Hf8Ru3Pd (P4/mmm)

Hf8Ru3Pd was modelled from Ti8Ru3Pd (P4/mmm; itself a constructed crystal) by replacing Ti by Hf.

Structure relaxed by PBEsol in a DFT program. Relaxed separately: the hybrid HSE06, the machine-learned potential PET-OMat-S and r2SCAN.

Computing times, on virtual CPUs of a shared AMD EPYC server
Method | k-points | One run
PBEsol | 10×10×2 | 82 s on 1 CPU
r2SCAN | 10×10×2 | 99 s on 1 CPU
HSE03 | 10×10×2 | 47 s on 16 CPUs
HSE06 | 10×10×2 | 50 s on 16 CPUs
PET-OMat-S | n/a | 1.2 s on 1 CPU
One run is the wall time to compute the 12-atom cell from scratch, at fixed geometry with those k-points, plus any analysis of its bands, orbitals and charges, which differs between methods.

HSE06 tends to make a metal's bands too wide and its moments too large, so a GGA is often nearer to measurement. The density of states is a broadened average over interpolated bands, and can be 20% or more from the value at the Fermi level itself.

The crystal is tetragonal, P4/mmm (No. 123), with a = 3.228 Å, c = 20.929 Å. Its sites are Hf 2g (0, 0, 0.1718), 2g (0, 0, 0.3238), 2h (1/2, 1/2, 0.0758), 2h (1/2, 1/2, 0.4190); Ru 1a (0, 0, 0), 2h (1/2, 1/2, 0.2473); Pd 1b (0, 0, 1/2).

Property | Method and value
Formation energy (eV/atom) | PBEsol gives −0.466, HSE06 gives −0.566, PET-OMat-S gives −0.483, r2SCAN gives −0.504
Volume per atom (Å³) | PBEsol gives 18.18, HSE06 gives 18.78, PET-OMat-S gives 18.84, r2SCAN gives 18.64
Bulk modulus (GPa) | PBEsol gives 158, PET-OMat-S gives 144, r2SCAN gives 153
Density of states within 0.4 eV of E_F (states/eV per atom) | PBEsol gives 0.89, HSE06 gives 0.68, r2SCAN gives 0.85
Shear modulus (GPa) | PBEsol gives 74, PET-OMat-S gives 61, r2SCAN gives 74
Debye temperature from elasticity (K) | PBEsol gives 291, PET-OMat-S gives 265, r2SCAN gives 291
Highest phonon at Γ (cm⁻¹) | PBEsol gives 181, PET-OMat-S gives 175, r2SCAN gives 184

It has no band gap in PBEsol. It has none in HSE03 or HSE06 either.

At 0 K, PBEsol finds no imaginary vibration at the zone centre.